Relaxed structures from a DFT study of gaseous HfCl3(OiPr); name: trichloro(isopropoxo)hafnium

They can include metastable forms and fragments. An ion may have rearranged or come apart. Learned potentials proposed many of the starting structures.

The neutral form of HfCl3(OiPr) (3 C, 3 Cl, 7 H, 1 Hf and 1 O atoms, singlet), relaxed in ωB97X-D3(BJ):
15
pbc="F F F"
Hf 0.833 2.209 -0.857
Cl 2.938 2.971 -0.173
Cl 0.832 1.759 -3.154
Cl -0.82 3.786 -0.343
C 0.413 -1.748 -0.301
C 0.055 -0.611 0.645
C -1.428 -0.553 0.982
O 0.443 0.623 0.052
H 1.49 -1.74 -0.528
H 0.161 -2.719 0.153
H -0.145 -1.648 -1.246
H 0.64 -0.709 1.576
H -1.742 -1.476 1.494
H -2.025 -0.447 0.061
H -1.645 0.302 1.64

The cation of HfCl3(OiPr) (3 C, 3 Cl, 7 H, 1 Hf and 1 O atoms, charge +1, doublet), relaxed in ωB97X-D3(BJ):
15
pbc="F F F"
Hf 1.176 -2.123 -0.26
Cl 3.306 -2.588 -0.956
Cl -0.45 -3.342 -1.316
Cl 0.931 -2.12 2.023
C -1.58 0.268 -0.165
C -0.205 0.767 -0.529
C 0.435 1.708 0.71
O 0.736 -0.155 -0.718
H -1.552 -0.362 0.739
H -2.266 1.108 0.012
H -1.974 -0.333 -1.001
H -0.149 1.537 -1.329
H 1.427 2.056 0.402
H -0.295 2.523 0.795
H 0.462 1.056 1.593

The anion of HfCl3(OiPr) (3 C, 3 Cl, 7 H, 1 Hf and 1 O atoms, charge -1, doublet), relaxed in ωB97X-D3(BJ):
15
pbc="F F F"
Hf 0.757 2.202 -0.734
Cl 2.808 3.084 0.246
Cl -0.413 1.282 -2.683
Cl -0.31 4.398 -0.981
C 0.463 -1.803 -0.325
C 0.168 -0.68 0.67
C -1.335 -0.493 0.882
O 0.748 0.508 0.222
H 1.551 -1.92 -0.45
H 0.041 -2.763 0.019
H 0.031 -1.549 -1.306
H 0.628 -0.945 1.646
H -1.801 -1.413 1.276
H -1.816 -0.233 -0.076
H -1.52 0.327 1.593
